Relaxed crystal structures

SrV3O8 (C2/m), relaxed in HSE06:
{"group": "C2/m", "cell": {"a": 8.569, "b": 5.556, "c": 7.19, "beta": 92.19}, "sites": [["Sr", "2a", 0, 0, 0], ["V", "2c", 0, 0, 0.5], ["V", "4i", 0.3625, 0, 0.7177], ["O", "4i", 0.2087, 0, 0.5571], ["O", "4i", 0.2972, 0, 0.9274], ["O", "8j", -0.0286, 0.2418, 0.6955]]}

AgCr3O8 (C2/m), relaxed in HSE06:
{"group": "C2/m", "cell": {"a": 8.594, "b": 5.447, "c": 7.216, "beta": 93.21}, "sites": [["Ag", "2a", 0, 0, 0], ["Cr", "2c", 0, 0, 0.5], ["Cr", "4i", 0.3461, 0, 0.2861], ["O", "4i", 0.2195, 0, 0.4434], ["O", "4i", 0.2596, 0, 0.087], ["O", "8j", 0.0438, 0.2497, 0.6927]]}

Co3MnO8 (P63mc), relaxed in HSE06:
{"group": "P6_3mc", "cell": {"a": 5.53, "c": 8.563}, "sites": [["Co", "6c", 0.1672, 0.8328, 0], ["Mn", "2b", "1/3", "2/3", 0.2738], ["O", "2a", 0, 0, 0.1101], ["O", "2b", "1/3", "2/3", 0.8901], ["O", "6c", 0.1656, 0.8344, 0.3963], ["O", "6c", 0.4791, 0.5209, 0.1287]]}

TlCr3O8 (C2/m), relaxed in HSE06:
{"group": "C2/m", "cell": {"a": 8.844, "b": 5.422, "c": 7.977, "beta": 94.36}, "sites": [["Tl", "2a", 0, 0, 0], ["Cr", "2c", 0, 0, 0.5], ["Cr", "4i", 0.366, 0, 0.6992], ["O", "4i", 0.2159, 0, 0.57], ["O", "4i", 0.3224, 0, 0.888], ["O", "8j", 0.032, 0.2502, 0.3295]]}

SnV3O8 (P2), relaxed in HSE06:
{"group": "P2", "cell": {"a": 4.536, "b": 5.466, "c": 4.922, "beta": 90.64}, "sites": [["Sn", "1a", 0, 0, 0], ["V", "1b", 0, 0.3464, 0.5], ["V", "1c", 0.5, 0.4982, 0], ["V", "1d", 0.5, 0.8302, 0.5], ["O", "2e", 0.2315, 0.2985, 0.8317], ["O", "2e", 0.2317, 0.0485, 0.3539], ["O", "2e", 0.2661, 0.5368, 0.3288], ["O", "2e", 0.2883, 0.773, 0.8198]]}

GaNbV2O8 (Cm), relaxed in HSE06:
{"group": "Cm", "cell": {"a": 12.151, "b": 3.734, "c": 6.597, "beta": 106.34}, "sites": [["Nb", "2a", 0, 0, 0], ["V", "2a", 0.1018, 0, 0.58], ["Ga", "2a", 0.2929, 0, 0.9878], ["V", "2a", 0.3965, 0, 0.5474], ["O", "2a", 0.0626, 0, 0.2793], ["O", "2a", 0.1335, 0, 0.9059], ["O", "2a", 0.2473, 0, 0.6417], ["O", "2a", 0.3316, 0, 0.2948], ["O", "2a", 0.4568, 0, 0.9344], ["O", "2a", 0.5546, 0, 0.5681], ["O", "2a", 0.8313, 0, 0.9843], ["O", "2a", 0.9368, 0, 0.631]]}
